Relaxed crystal structures

K2TiSeS2 (C2/c), relaxed in r2SCAN+rVV10:
{"group": "C2/c", "cell": {"a": 7.145, "b": 15.054, "c": 6.488, "beta": 106.02}, "sites": [["K", "4e", 0, 0.0932, 0.25], ["K", "4e", 0, 0.7342, 0.25], ["Ti", "4e", 0, 0.4583, 0.25], ["Se", "4e", 0, 0.2986, 0.25], ["S", "8f", 0.2109, 0.4548, 1.0053]]}

TiOF2·2H2O (P21), relaxed in r2SCAN+rVV10:
{"group": "P2_1", "cell": {"a": 3.693, "b": 3.936, "c": 11.544, "beta": 98.46}, "sites": [["Ti", "2a", 0.6555, 0, 0.3341], ["O", "2a", 0.1734, -0.0303, 0.3028], ["F", "2a", 0.6777, 0.4934, 0.3121], ["F", "2a", 0.7426, 0.0041, 0.4873], ["O", "2a", 0.5948, 0.0742, 0.1322], ["H", "2a", 0.7931, 0.24, 0.1191], ["H", "2a", 0.6183, 0.8789, 0.0831], ["O", "2a", 1.0693, 0.5352, 0.1048], ["H", "2a", 1.2595, 0.3574, 0.1106], ["H", "2a", 0.1159, 0.6578, 0.1797]]}

(NH4)3Ti4O6F7 (C2), relaxed in r2SCAN+rVV10:
{"group": "C2", "cell": {"a": 5.567, "b": 5.59, "c": 16.473, "beta": 99.84}, "sites": [["N", "2a", 0, 0, 0], ["F", "2a", 0, 0.4942, 0], ["H", "4c", 0.1168, 0.1027, 0.041], ["H", "4c", 0.9057, 0.8958, 0.0348], ["Ti", "4c", 0.0615, 0.5291, 0.1262], ["O", "4c", 0.3157, 0.2363, 0.1212], ["O", "4c", 0.8097, 0.2364, 0.1297], ["F", "4c", 0.1262, 0.4967, 0.2509], ["N", "4c", 0.1244, 0.0031, 0.2483], ["H", "4c", 1.0035, 0.1, 0.206], ["H", "4c", 0.2173, 0.8951, 0.214], ["H", "4c", 0.2422, 0.1137, 0.2852], ["H", "4c", 0.0342, 0.9028, 0.2854], ["O", "4c", 0.4446, 0.2432, 0.3701], ["F", "4c", 0.9386, 0.2487, 0.3707], ["Ti", "4c", 0.1681, 0.5264, 0.3842], ["F", "4c", 0.2443, 0.5022, 0.4915]]}

TiO2(HF)·H2O (P-1), relaxed in r2SCAN+rVV10:
{"group": "P-1", "cell": {"a": 3.786, "b": 2.999, "c": 12.806, "alpha": 97.99, "beta": 73.18, "gamma": 90.26}, "sites": [["Ti", "2i", 0.1635, 0.3036, 0.0892], ["O", "2i", 0.0778, 0.8524, 0.1733], ["O", "2i", 0.7092, 0.2748, 0.0416], ["O", "2i", 0.4476, 0.378, 0.3245], ["F", "2i", 0.8189, 0.7277, 0.4361], ["H", "2i", 0.4884, 0.0543, 0.3064], ["H", "2i", 0.1918, 0.4375, 0.3732], ["H", "2i", 0.6569, 0.564, 0.3955]]}

Ti2O3(HF)(OH)F·2H2O (P-1), relaxed in r2SCAN+rVV10:
{"group": "P-1", "cell": {"a": 5.469, "b": 3.773, "c": 15.3, "alpha": 90.33, "beta": 91.8, "gamma": 110.87}, "sites": [["Ti", "2i", 0.168, 0.0771, 0.0831], ["Ti", "2i", 0.6011, 0.8059, 0.1477], ["O", "2i", 0.5249, 0.2644, 0.1372], ["O", "2i", 0.7959, 0.9039, 0.0407], ["O", "2i", 0.9651, 0.9844, 0.1902], ["O", "2i", 0.2418, 0.6191, 0.0922], ["O", "2i", 0.0846, -0.1756, 0.3426], ["O", "2i", 0.6466, 0.0678, 0.4237], ["F", "2i", 0.516, 0.7561, 0.2646], ["F", "2i", 0.7849, 0.6811, 0.518], ["H", "2i", 0.0193, -0.0587, 0.2527], ["H", "2i", 0.2409, 0.7673, 0.3317], ["H", "2i", 0.1374, 1.0142, 0.39], ["H", "2i", 0.6946, 0.0648, 0.3634], ["H", "2i", 0.7227, -0.1447, 0.4737], ["H", "2i", 0.7266, 0.3252, 0.4494]]}

TiO3H4F2 (P-1), relaxed in r2SCAN+rVV10:
{"group": "P-1", "cell": {"a": 5.498, "b": 3.781, "c": 19.209, "alpha": 87.68, "beta": 89.04, "gamma": 111.72}, "sites": [["Ti", "2i", 0.1539, 0.0513, 0.0652], ["Ti", "2i", 0.5694, 0.7672, 0.1191], ["O", "2i", 0.4963, 0.226, 0.11], ["O", "2i", 0.7884, 0.8934, 0.0328], ["O", "2i", 0.9274, -0.0689, 0.1511], ["O", "2i", 0.2258, 0.5926, 0.0731], ["O", "2i", 0.0675, 0.7919, 0.2737], ["O", "2i", 0.6561, 0.2642, 0.3376], ["F", "2i", 0.462, 0.6769, 0.2116], ["F", "2i", 0.6707, 0.7568, 0.4167], ["F", "2i", 0.1616, 0.3051, 0.371], ["F", "2i", 0.749, 1.0074, 0.5274], ["H", "2i", 0.9785, 0.8983, 0.2002], ["H", "2i", 0.2258, 0.7474, 0.2598], ["H", "2i", 0.1225, -0.0145, 0.3088], ["H", "2i", 0.8253, 0.4162, 0.3119], ["H", "2i", 0.6741, 0.047, 0.3693], ["H", "2i", 0.6386, 0.4534, 0.3724], ["H", "2i", 0.192, 0.1931, 0.4152], ["H", "2i", 0.7135, 0.8838, 0.4814]]}

(H3O)Ti2O3(HF)F3·2H2O (P-1), relaxed in r2SCAN+rVV10:
{"group": "P-1", "cell": {"a": 5.419, "b": 3.777, "c": 19.61, "alpha": 83.68, "beta": 88.94, "gamma": 111.31}, "sites": [["Ti", "2i", 0.1437, 0.0313, 0.0624], ["Ti", "2i", 0.5371, 0.7041, 0.1219], ["O", "2i", 0.4887, 0.1855, 0.1062], ["O", "2i", 0.7798, 0.8749, 0.0308], ["O", "2i", 0.2022, 0.5552, 0.0761], ["O", "2i", 1.1757, 0.7879, 0.3134], ["O", "2i", 0.7839, 0.2903, 0.2783], ["O", "2i", 1.2192, 0.1284, 0.4313], ["F", "2i", 0.9036, 0.8649, 0.149], ["F", "2i", 0.4163, 0.5871, 0.2078], ["F", "2i", 0.588, 0.6448, 0.3451], ["F", "2i", 0.7782, 1.2565, 0.4608], ["H", "2i", -0.03, 0.4851, 0.2929], ["H", "2i", 1.1428, 0.8715, 0.357], ["H", "2i", 0.6655, 0.4082, 0.3006], ["H", "2i", 0.3344, 0.7205, 0.3203], ["H", "2i", 0.3825, 0.3385, 0.412], ["H", "2i", 0.7322, 0.0284, 0.306], ["H", "2i", 0.0793, 0.2313, 0.4376], ["H", "2i", 0.7612, 1.0897, 0.5051]]}

(H3O)Ti2O3(HF)F3·2H2O (P21), relaxed in r2SCAN+rVV10:
{"group": "P2_1", "cell": {"a": 3.721, "b": 3.896, "c": 25.479, "beta": 85.27}, "sites": [["Ti", "2a", -0.0256, 0, 0.0445], ["Ti", "2a", 0.4196, 0.0108, 0.1416], ["O", "2a", -0.0179, 0.5028, 0.0312], ["O", "2a", 0.4652, 0.0029, 0.061], ["O", "2a", -0.0713, 0.0066, 0.1254], ["F", "2a", 0.4214, 0.5071, 0.1395], ["F", "2a", 0.3787, 0.0008, 0.2108], ["O", "2a", 0.281, 0.4571, 0.4871], ["H", "2a", -0.1476, 1.0155, 0.4796], ["H", "2a", 0.5689, 0.7606, 0.5034], ["O", "2a", 0.1171, 0.5332, 0.3862], ["H", "2a", 0.239, 0.5256, 0.4192], ["H", "2a", -0.0441, 0.7523, 0.3907], ["H", "2a", -0.0531, 0.3143, 0.3911], ["F", "2a", 0.7535, 0.0387, 0.4086], ["O", "2a", 0.8272, 0.0233, 0.2958], ["H", "2a", 0.5793, 0.0191, 0.3104], ["H", "2a", 0.8574, 0.2989, 0.2589], ["H", "2a", 0.8497, 0.8235, 0.2715], ["F", "2a", -0.124, 0.5007, 0.2344]]}

(H3O)Ti2O3(HF)F3·2H2O (P21), no spin, relaxed in r2SCAN+rVV10:
{"group": "P2_1", "cell": {"a": 3.716, "b": 3.899, "c": 26.289, "beta": 78.02}, "sites": [["Ti", "2a", 0.9351, -0.0092, 0.0439], ["Ti", "2a", 0.2936, 0, 0.1403], ["O", "2a", 0.9547, 0.493, 0.0307], ["O", "2a", 0.4111, -0.0069, 0.0604], ["O", "2a", 0.8178, -0.0025, 0.1241], ["F", "2a", 0.2965, 0.4975, 0.1388], ["F", "2a", 0.1939, -0.0071, 0.2083], ["O", "2a", 0.2898, 0.4475, 0.4887], ["H", "2a", 0.8711, 0.0091, 0.4784], ["H", "2a", 0.5681, 0.7504, 0.5019], ["O", "2a", 0.2034, 0.532, 0.3895], ["H", "2a", 0.2995, 0.5201, 0.4217], ["H", "2a", 1.0363, 0.7534, 0.3937], ["H", "2a", 1.0344, 0.3137, 0.3925], ["F", "2a", 0.8189, 0.0315, 0.407], ["O", "2a", 0.4496, 0.0334, 0.3058], ["H", "2a", 0.2665, 0.0376, 0.2847], ["H", "2a", 0.6724, 0.2866, 0.2951], ["H", "2a", 0.5838, 0.8133, 0.2997], ["F", "2a", 0.8623, 0.4941, 0.2852]]}

(H3O)Ti2O3(HF)F3·2H2O (P-1), relaxed in r2SCAN:
{"group": "P-1", "cell": {"a": 5.484, "b": 3.785, "c": 20.268, "alpha": 83.36, "beta": 88.04, "gamma": 111.15}, "sites": [["Ti", "2i", 0.139, 0.0263, 0.0608], ["Ti", "2i", 0.5297, 0.6967, 0.1171], ["O", "2i", 0.4795, 0.178, 0.1021], ["O", "2i", 0.7804, 0.8758, 0.0296], ["O", "2i", 0.1987, 0.5501, 0.0742], ["O", "2i", 0.1599, 0.7478, 0.3132], ["O", "2i", 0.7726, 0.2628, 0.2778], ["O", "2i", 0.209, 0.0881, 0.4289], ["F", "2i", 0.8919, 0.8517, 0.1436], ["F", "2i", 0.4145, 0.5824, 0.2012], ["F", "2i", 0.5697, 0.6095, 0.3409], ["F", "2i", 0.7823, 0.2412, 0.4606], ["H", "2i", 0.9541, 0.4479, 0.2926], ["H", "2i", 0.1278, 0.8251, 0.356], ["H", "2i", 0.6544, 0.3815, 0.2991], ["H", "2i", 0.3175, 0.682, 0.3185], ["H", "2i", 0.3671, 0.2992, 0.4083], ["H", "2i", 0.7163, -0.0024, 0.3038], ["H", "2i", 0.069, 0.188, 0.4348], ["H", "2i", 0.7678, 0.1023, 0.5061]]}
